Relaxed structures from a DFT study of an O vacancy holding one H in amorphous In-Ga oxide (In:Ga = 1:2)

They can include metastable forms and reference structures, such as a clean host or a free molecule. Learned potentials proposed many of the starting structures, and made any amorphous part.

A periodic cell (Ga48HIn24O107, charge +1), relaxed in r2SCAN:
180
Lattice="13.0655 0 0 0 13.0655 0 0 0 13.0655" pbc="T T T"
O 11.878 0.29 0.003
O 4.312 7.639 0.105
O 7.334 8.893 0.249
Ga 1.855 10.043 0.42
O 7.454 4.042 0.47
O 12.31 8.089 0.525
Ga 7.527 2.206 0.587
O 3.872 2.609 0.687
O 9.322 1.906 0.915
H 9.283 6.986 0.928
O 1.213 0.745 0.951
O 2.848 5.664 1.088
Ga 0.932 5.287 1.318
O 6.624 6.512 1.314
O 11.32 10.977 1.308
In 3.326 0.441 1.381
O 7.87 12.123 1.368
Ga 12.786 12.274 1.437
O 1.984 8.558 1.498
O 11.754 2.55 1.791
Ga 3.296 3.918 1.8
Ga 3.4 7.438 1.819
O 1.333 11.267 1.811
O 1.468 3.677 1.955
Ga 7.521 5.082 1.994
O 5.569 9.418 2.049
Ga 9.532 11.305 2.015
Ga 7.244 8.54 2.098
O 6.596 1.725 2.167
Ga 12.742 8.061 2.324
O 4.96 12.371 2.323
Ga 10.39 1.506 2.434
Ga 11.037 5.62 2.41
O 8.911 9.654 2.457
O 9.235 5.247 2.638
O 0.6 6.48 2.649
Ga 6.727 12.956 2.617
In 0.568 2.005 2.72
O 11.047 7.493 2.932
O 10.059 12.803 2.933
O 12.702 0.08 3.061
Ga 4.808 10.668 3.127
O 2.621 1.08 3.259
O 4.204 6.842 3.272
O 4.198 3.661 3.396
Ga 5.899 2.851 3.51
O 7.929 7.563 3.484
Ga 1.568 10.461 3.459
O 6.946 4.328 3.583
O 0.114 9.32 3.56
Ga 9.626 8.387 3.82
O 11.821 4.763 3.897
O 3.259 10.143 3.98
O 10.094 2.086 4.181
O 7.609 12.686 4.174
In 8.367 5.655 4.645
In 0.52 5.777 4.621
O 12.788 2.116 4.713
O 5.503 1.642 4.849
O 1.67 4.09 4.823
O 5.575 10.96 4.755
Ga 13.058 0.189 4.888
O 10.251 9.769 4.935
In 9.576 0.222 4.962
Ga 11.204 3.4 5.006
Ga 3.933 6.996 5.033
O 0.907 11.429 4.968
In 3.437 0.834 5.123
Ga 3.452 4.06 5.105
In 12.167 10.307 5.135
O 2.105 7.111 5.297
O 9.663 7.138 5.346
Ga 7.154 11.473 5.541
O 9.589 4.287 5.755
O 4.436 5.363 5.931
O 11.629 12.468 5.856
O 1.423 0.65 6.031
O 4.899 8.227 5.981
O 7.513 9.619 5.998
O 7.04 6.332 6.142
In 4.234 10.188 6.158
O 3.284 2.638 6.329
O 12.564 6.49 6.27
O 8.954 11.844 6.298
Ga 6.497 1.601 6.421
O 8.401 1.525 6.499
In 0.973 2.757 6.481
Ga 6.66 8.08 6.525
O 3.734 12.349 6.53
Ga 10.741 6.779 6.72
O 6.834 3.552 6.772
O 12.055 3.572 6.76
O 12.935 9.383 6.812
In 9.336 9.833 6.906
O 6.565 12.677 6.894
Ga 8.683 3.333 6.994
In 1.402 7.929 7.037
Ga 5.957 5.158 7.094
In 1.735 11.784 7.055
O 2.51 9.786 7.34
O 1.417 4.691 7.607
O 10.375 8.249 7.821
Ga 11.636 12.371 7.81
O 5.399 1.484 7.9
Ga 12.769 5.342 7.893
Ga 5.008 12.589 8.015
In 8.479 12.982 8.048
Ga 3.9 2.469 8.147
O 5.06 10.648 8.106
O 10.927 5.638 8.156
O 10.824 10.731 8.203
O 10.537 0.669 8.269
O 6.966 8.256 8.343
Ga 11.924 9.138 8.306
O 3.03 7.233 8.374
O 0.263 12.072 8.405
O 0.372 1.992 8.481
In 11.49 2.596 8.615
O 4.155 4.239 8.639
O 9.496 3.262 8.666
Ga 2.692 5.441 8.707
O 0.173 7.158 8.652
O 3.002 1.001 8.752
O 6.467 5.633 8.82
O 8.234 11.074 8.931
In 3.225 9.088 9.443
In 6.514 10.015 9.53
O 7.722 1.073 9.612
Ga 7.572 7.052 9.623
Ga 1.537 1.357 9.711
O 12.354 4.345 9.753
O 5.32 12.66 9.88
Ga 10.875 5.654 10.032
O 12.646 9.385 9.961
O 2.467 10.955 10.049
Ga 8.792 2.439 10.164
O 9.117 6.179 10.178
In 5.679 4.447 10.315
In 9.768 10.617 10.278
O 1.929 5.332 10.393
Ga 0.282 7.704 10.428
In 0.404 11.293 10.448
O 8.161 8.837 10.523
Ga 6.164 1.069 10.593
O 11.412 11.926 10.56
O 4.989 2.477 10.72
O 4.889 9.349 10.693
O 7.596 3.579 10.907
O 0.915 0.21 10.983
O 2.074 2.679 11.03
O 10.253 1.813 11.145
Ga 0.672 4.117 11.1
O 11.847 6.857 11.123
O 1.945 8.091 11.116
In 4.001 11.734 11.248
O 6.841 6.454 11.396
Ga 10.621 0.042 11.698
O 9.077 12.101 11.79
Ga 3.63 2.227 11.95
O 4.536 5.195 11.926
O 10.541 4.726 11.99
In 8.476 5.179 11.954
In 2.748 6.38 12.019
O 10.273 9.512 12.008
O 6.128 11.269 12.003
O 12.831 2.828 12.111
Ga 8.724 8.518 12.226
O 3.692 0.415 12.367
O 6.909 0.999 12.371
Ga 0.413 1.163 12.444
O 0.335 10.522 12.5
O 0.547 5.481 12.61
Ga 7.478 12.277 12.638
Ga 5.674 6.382 12.829
In 10.938 2.911 12.941
Ga 11.642 6.262 12.934
In 5.325 9.544 12.9
O 9.441 6.951 13.037
Ga 11.765 9.759 13.013
O 3.498 10.659 13.021

A periodic cell (Ga48HIn24O107, charge +1), relaxed in HSE06:
180
Lattice="13.0655 0 0 0 13.0655 0 0 0 13.0655" pbc="T T T"
O 11.902 0.263 0
O 4.318 7.643 0.107
O 7.33 8.884 0.247
Ga 1.841 10.037 0.404
O 7.502 4.03 0.467
O 12.291 8.089 0.528
Ga 7.547 2.199 0.599
O 3.858 2.62 0.688
O 1.238 0.774 0.949
O 9.336 1.9 0.936
H 9.259 6.97 0.905
O 2.84 5.661 1.074
Ga 0.924 5.284 1.329
O 6.619 6.488 1.304
O 11.299 10.974 1.29
In 3.34 0.475 1.394
O 7.873 12.138 1.377
Ga 12.761 12.261 1.436
O 1.976 8.558 1.485
O 11.761 2.534 1.782
Ga 3.292 3.923 1.808
Ga 3.387 7.438 1.805
O 1.3 11.259 1.786
O 1.471 3.691 1.993
Ga 7.531 5.079 1.983
Ga 9.528 11.315 2.015
Ga 7.262 8.581 2.104
O 5.593 9.455 2.054
O 6.599 1.73 2.172
Ga 12.746 8.06 2.318
O 4.961 12.387 2.341
Ga 10.406 1.499 2.443
Ga 11.035 5.633 2.417
O 8.911 9.67 2.466
O 9.235 5.267 2.643
Ga 6.727 12.964 2.623
In 0.573 1.995 2.701
O 0.602 6.482 2.655
O 11.057 7.499 2.938
O 10.062 12.799 2.945
O 12.709 0.078 3.05
Ga 4.811 10.682 3.14
O 2.634 1.079 3.269
O 4.166 6.863 3.275
O 4.202 3.675 3.399
Ga 1.566 10.476 3.44
Ga 5.902 2.86 3.514
O 7.938 7.578 3.473
O 0.119 9.329 3.544
O 6.959 4.326 3.571
Ga 9.634 8.384 3.813
O 11.827 4.767 3.895
O 3.253 10.176 3.967
O 10.118 2.068 4.191
O 7.604 12.681 4.18
In 8.375 5.662 4.636
In 0.525 5.785 4.623
O 12.812 2.117 4.691
O 5.573 10.949 4.775
Ga 13.053 0.195 4.879
O 5.501 1.659 4.857
O 1.675 4.117 4.857
O 10.277 9.765 4.924
In 9.562 0.219 4.961
Ga 11.209 3.404 4.996
Ga 3.93 7.003 5.037
O 0.902 11.431 4.957
In 3.433 0.84 5.132
Ga 3.455 4.066 5.11
In 12.188 10.295 5.126
O 2.108 7.109 5.331
O 9.669 7.134 5.341
Ga 7.146 11.48 5.556
O 9.581 4.278 5.74
O 11.633 12.465 5.848
O 4.449 5.366 5.928
O 1.418 0.648 6.025
O 4.901 8.237 5.975
O 7.522 9.628 6.024
O 7.046 6.342 6.126
In 4.238 10.194 6.179
O 3.278 2.639 6.321
O 12.566 6.477 6.264
O 8.952 11.85 6.302
Ga 6.497 1.609 6.426
O 8.399 1.524 6.499
In 0.969 2.756 6.472
Ga 6.661 8.084 6.518
O 3.727 12.36 6.536
O 12.052 3.554 6.743
Ga 10.755 6.785 6.71
O 6.844 3.555 6.777
O 12.942 9.37 6.801
In 9.365 9.839 6.866
O 6.572 12.695 6.899
Ga 8.69 3.328 6.987
In 1.73 11.784 7.034
Ga 5.978 5.166 7.08
In 1.424 7.944 7.059
O 2.519 9.8 7.351
O 1.41 4.67 7.632
O 10.394 8.266 7.791
Ga 11.636 12.371 7.796
O 5.385 1.492 7.891
Ga 12.778 5.352 7.889
Ga 5.016 12.601 8.02
Ga 3.889 2.476 8.138
O 10.94 5.646 8.148
O 5.091 10.673 8.088
In 8.482 12.984 8.051
O 10.81 10.74 8.196
O 10.542 0.664 8.269
O 6.953 8.23 8.339
Ga 11.921 9.172 8.292
O 3.022 7.237 8.412
O 0.26 12.04 8.386
O 0.362 1.985 8.471
In 11.492 2.598 8.587
O 0.205 7.132 8.646
O 9.504 3.243 8.659
O 4.13 4.232 8.663
Ga 2.674 5.438 8.729
O 2.99 1.029 8.761
O 6.454 5.623 8.817
O 8.219 11.102 8.969
In 3.208 9.071 9.502
In 6.517 9.987 9.489
O 7.716 1.077 9.607
Ga 7.568 7.035 9.623
Ga 1.524 1.365 9.712
O 12.336 4.332 9.755
O 12.677 9.375 9.928
O 5.296 12.682 9.891
Ga 10.878 5.65 10.023
O 2.467 10.933 10.091
Ga 8.792 2.434 10.162
O 9.118 6.16 10.162
In 5.672 4.438 10.306
In 9.745 10.632 10.291
O 1.922 5.304 10.417
Ga 0.28 7.691 10.414
In 0.4 11.291 10.443
O 8.15 8.828 10.509
Ga 6.167 1.073 10.602
O 11.402 11.909 10.568
O 4.905 9.368 10.683
O 4.997 2.481 10.751
O 7.596 3.588 10.881
O 0.899 0.207 10.97
O 2.053 2.658 11.059
Ga 0.646 4.106 11.112
O 11.854 6.841 11.117
O 1.94 8.052 11.12
O 10.224 1.797 11.177
In 4.008 11.735 11.264
O 6.86 6.457 11.395
Ga 10.625 0.033 11.708
O 9.081 12.093 11.819
O 4.55 5.224 11.902
In 8.478 5.169 11.938
Ga 3.623 2.213 11.953
O 10.535 4.718 12.006
In 2.751 6.357 12.02
O 10.261 9.499 11.988
O 12.809 2.803 12.101
O 6.101 11.293 12.055
Ga 8.709 8.506 12.21
O 3.693 0.409 12.389
O 6.93 1.005 12.372
Ga 0.426 1.155 12.444
O 0.322 10.489 12.477
O 0.524 5.455 12.627
Ga 7.476 12.282 12.649
Ga 5.685 6.397 12.819
In 10.932 2.909 12.946
Ga 11.641 6.253 12.931
In 5.325 9.551 12.911
O 9.425 6.946 13.019
Ga 11.748 9.75 13.001
O 3.487 10.631 13.005
